Relaxed surfaces of TiScFe4 (F-43m)

Miller indices refer to the conventional cell with roughly a = 6.9 Å. A slab's termination, or an adsorbate's site, needn't be the most stable one. Unless it was free, the lattice is the bulk crystal's, which may come from another functional.

A (111) slab (12 Fe, 3 Sc and 3 Ti atoms, net moment 22.8 μB), relaxed in r2SCAN with the first 6 atoms held:
18
Lattice="4.9122 0 0 -2.4561 4.2541 0 0 0 25.4288" pbc="T T F"
Sc 0 0 11.461
Fe 2.456 1.418 11.961
Ti 0 2.836 12.464
Fe 1.227 0.708 13.968
Fe 3.685 0.708 13.968
Fe 2.456 2.837 13.968
Sc 2.456 1.418 7.417
Fe 0 2.836 7.941
Ti 0 0 8.559
Fe 2.456 0.011 9.925
Fe 1.237 2.122 9.925
Fe 3.675 2.122 9.925
Sc 0 2.836 15.466
Fe 0 0 15.981
Ti 2.456 1.418 16.58
Fe 0 1.43 17.917
Fe -1.218 3.539 17.917
Fe 1.218 3.539 17.917

A (111) slab (12 Fe, 3 Sc and 3 Ti atoms, net moment 21.4 μB), relaxed in r2SCAN with the first 8 atoms held:
18
Lattice="4.9122 0 0 -2.4561 4.2541 0 0 0 26.4324" pbc="T T F"
Sc 0 0 10.961
Fe 2.456 1.418 11.461
Ti 0 2.836 11.963
Fe 1.227 0.708 13.468
Fe 3.685 0.708 13.468
Fe 2.456 2.837 13.468
Sc 0 2.836 14.972
Fe 0 0 15.472
Fe 0 2.836 7.545
Ti 0 0 8.073
Fe 2.456 0.001 9.444
Fe 1.229 2.127 9.444
Fe 3.684 2.127 9.444
Ti 2.456 1.418 15.965
Fe 0 1.432 17.477
Fe -1.216 3.538 17.477
Fe 1.216 3.538 17.477
Sc 2.456 1.418 18.898

A (311) slab (20 Fe, 5 Sc and 5 Ti atoms, net moment 36.8 μB), relaxed in r2SCAN with the first 11 atoms held:
30
Lattice="4.9122 0 0 -2.4561 8.146 0 0 0 24.5872" pbc="T T F"
Fe 2.456 5.185 10.853
Ti 2.456 0.741 11.639
Fe 1.227 3.332 11.902
Fe 3.685 3.332 11.902
Fe 2.456 7.405 11.9
Sc 0 5.924 12.163
Fe 0 1.482 12.948
Ti 2.456 5.184 13.734
Fe 0 3.702 13.994
Fe -1.227 7.775 13.996
Fe 1.227 7.775 13.996
Ti 0 0.029 7.616
Fe 0 6.688 7.727
Fe 1.213 2.579 7.768
Fe 3.7 2.579 7.768
Sc 2.456 5.154 7.901
Fe 2.456 0.743 8.733
Ti 0 4.452 9.584
Fe 2.456 2.973 9.796
Fe -1.233 7.021 9.787
Fe 1.233 7.021 9.787
Sc 0 1.491 10.102
Sc 2.456 2.225 14.22
Fe 0 5.919 15.038
Ti 0 1.523 15.771
Fe 2.456 0.049 16.043
Fe 1.262 4.065 16.037
Fe 3.65 4.065 16.037
Sc 2.456 6.651 16.43
Fe 2.456 2.179 17.013

A (100) slab (12 Fe, 3 Sc and 3 Ti atoms, net moment 22.3 μB), relaxed in r2SCAN with the first 6 atoms held:
18
Lattice="4.9122 0 0 0 4.9122 0 0 0 24.4513" pbc="T T F"
Sc 0 2.456 10.923
Fe 1.227 0 11.793
Fe 3.685 0 11.793
Ti 2.456 2.456 12.66
Fe 0 1.227 13.528
Fe 0 3.685 13.528
Sc 2.456 0 7.482
Fe 1.222 2.456 8.354
Fe 3.69 2.456 8.354
Ti 0 0 9.256
Fe 2.456 1.221 10.042
Fe 2.456 3.691 10.042
Sc 2.456 0 14.369
Fe 1.225 2.456 15.301
Fe 3.687 2.456 15.301
Ti 0 0 16.078
Fe 2.456 1.187 16.934
Fe 2.456 3.725 16.934

A (110) slab (20 Fe, 5 Sc and 5 Ti atoms, net moment 36.4 μB), relaxed in r2SCAN with the first 12 atoms held:
30
Lattice="4.9122 0 0 0 6.9469 0 0 0 25.9535" pbc="T T F"
Fe 1.229 0.868 11.135
Fe 3.683 0.868 11.135
Ti 2.456 3.473 11.135
Sc 0 5.21 11.135
Fe 0 2.606 12.364
Fe 2.456 6.079 12.362
Ti 0 0 13.591
Sc 2.456 1.737 13.591
Fe 1.227 4.341 13.591
Fe 3.685 4.341 13.591
Fe 0 2.606 14.818
Fe 2.456 6.079 14.82
Fe 0 2.456 7.532
Fe 2.456 6.15 7.547
Sc 2.456 1.787 8.638
Fe 1.215 4.353 8.663
Fe 3.697 4.353 8.663
Ti 0 6.926 8.754
Fe 0 2.608 9.879
Fe 2.456 6.079 9.886
Sc 0 5.179 16.002
Fe 1.234 0.881 16.065
Fe 3.678 0.881 16.065
Ti 2.456 3.472 16.062
Fe 0 2.578 17.332
Fe 2.456 6.11 17.309
Ti 0 6.894 18.275
Fe 1.238 4.362 18.412
Fe 3.674 4.362 18.412
Sc 2.456 1.78 18.545

A (331) slab (28 Fe, 7 Sc and 7 Ti atoms, net moment 51 μB), relaxed in r2SCAN with the first 16 atoms held:
42
Lattice="4.9122 0 0 2.4561 10.7059 0 0 0 25.8578" pbc="T T F"
Fe 2.456 0 11.234
Fe 3.685 5.352 11.235
Fe 6.139 5.352 11.235
Sc 2.456 2.817 11.833
Fe 2.456 7.326 12.033
Ti 4.912 1.127 12.231
Fe 4.912 3.945 12.828
Fe 3.683 9.297 12.829
Fe 6.141 9.297 12.829
Sc 4.912 6.762 13.426
Fe 2.456 0.564 13.627
Ti 2.456 5.071 13.825
Fe 1.229 2.535 14.423
Fe 3.683 2.535 14.423
Fe 2.456 7.889 14.421
Sc 0 0 15.02
Ti 4.912 0.053 7.713
Fe 4.912 2.858 8.112
Fe 3.686 8.243 8.137
Fe 6.138 8.243 8.137
Sc 4.912 5.641 8.536
Fe 4.912 10.161 8.852
Ti 2.456 3.88 9.134
Fe 1.23 1.418 9.636
Fe 3.683 1.418 9.636
Fe 2.456 6.716 9.601
Sc 2.456 9.561 10.294
Fe 4.912 3.394 10.437
Ti 4.912 7.868 10.622
Fe 4.912 4.5 15.233
Ti 4.912 9.015 15.415
Fe 2.456 1.147 16.024
Fe 3.69 6.494 16.043
Fe 6.135 6.494 16.043
Sc 2.456 4.022 16.674
Fe 2.456 8.474 16.815
Ti 4.912 2.216 16.932
Fe 4.912 4.978 17.543
Fe 3.704 10.4 17.557
Fe 6.12 10.4 17.557
Sc 4.912 7.888 18.178
Fe 2.456 1.701 18.302

A (211) slab (32 Fe, 8 Sc and 8 Ti atoms, net moment 58.4 μB), relaxed in r2SCAN with the first 18 atoms held:
48
Lattice="4.9122 0 0 0 12.0324 0 0 0 25.5371" pbc="T T F"
Fe 1.229 6.517 10.997
Fe 3.683 6.517 10.997
Ti 2.456 0 11.705
Fe 2.456 4.513 11.705
Sc 2.456 9.024 11.705
Fe 0 10.528 11.704
Fe 1.227 2.506 12.415
Fe 3.685 2.506 12.415
Fe 0 0.503 13.123
Sc 0 5.014 13.123
Fe 2.456 6.517 13.122
Ti 0 8.022 13.123
Fe 1.229 10.528 13.833
Fe 3.683 10.528 13.833
Sc 2.456 1.003 14.541
Fe 0 2.506 14.54
Ti 2.456 4.011 14.541
Fe 2.456 8.524 14.541
Sc 0 8.955 7.442
Fe 2.456 10.516 7.471
Fe 0 4.507 7.573
Ti 0 12.011 7.608
Fe 1.193 2.513 8.196
Fe 3.719 2.513 8.196
Fe 2.456 0.503 8.844
Sc 2.456 5.03 8.784
Fe 0 6.517 8.868
Ti 2.456 8.082 8.979
Fe 1.221 10.528 9.567
Fe 3.691 10.528 9.567
Sc 0 1.012 10.319
Fe 2.456 2.517 10.275
Ti 0 4.026 10.278
Fe 0 8.528 10.264
Fe 1.232 6.502 15.275
Fe 3.68 6.502 15.275
Sc 0 9.035 15.913
Fe 0 4.511 15.994
Fe 2.456 10.547 15.959
Ti 0 0.04 16.071
Fe 1.265 2.504 16.611
Fe 3.648 2.504 16.611
Ti 2.456 8.016 17.207
Fe 0 6.64 17.347
Fe 2.456 0.502 17.407
Sc 2.456 4.961 17.461
Fe 1.264 10.419 17.987
Fe 3.648 10.419 17.987

A (210) slab (28 Fe, 7 Sc and 7 Ti atoms, net moment 52 μB), relaxed in r2SCAN with the first 15 atoms held:
42
Lattice="6.9469 0 0 -3.4735 7.7669 0 0 0 25.3863" pbc="T T F"
Fe 0.868 3.495 10.944
Fe 2.606 7.378 10.945
Ti 0 6.214 11.333
Fe 4.341 1.165 11.723
Fe 2.606 5.049 11.721
Sc -1.737 3.883 12.11
Fe 2.606 2.717 12.499
Fe -2.606 6.602 12.497
Ti 0 1.553 12.887
Fe 2.606 0.389 13.275
Fe 0.868 4.272 13.276
Sc 1.737 6.99 13.664
Fe 4.341 1.941 14.051
Fe -0.868 5.824 14.052
Ti 3.473 4.66 14.44
Sc 5.359 2.357 7.527
Fe 2.546 1.173 7.922
Fe 4.303 5.048 7.952
Ti 0.076 0.008 8.449
Fe 0.903 2.652 8.672
Fe -0.894 6.628 8.675
Sc 1.676 5.417 8.892
Fe 4.369 0.384 9.3
Fe -0.864 4.255 9.366
Ti 3.486 3.099 9.779
Fe 6.077 1.934 10.184
Fe 4.32 5.82 10.169
Sc 1.777 0.784 10.625
Fe -0.887 3.498 14.835
Fe -2.601 7.36 14.857
Sc 1.754 2.314 15.158
Fe 6.059 1.153 15.632
Fe 0.84 5.044 15.611
Ti 3.504 0.013 16.004
Fe 4.339 2.739 16.403
Fe 2.595 6.581 16.358
Sc -1.786 5.453 16.864
Fe 0.859 0.431 17.143
Fe 2.549 4.213 17.097
Ti 0.053 3.073 17.346
Fe 2.556 1.906 17.823
Fe 0.85 5.827 17.847
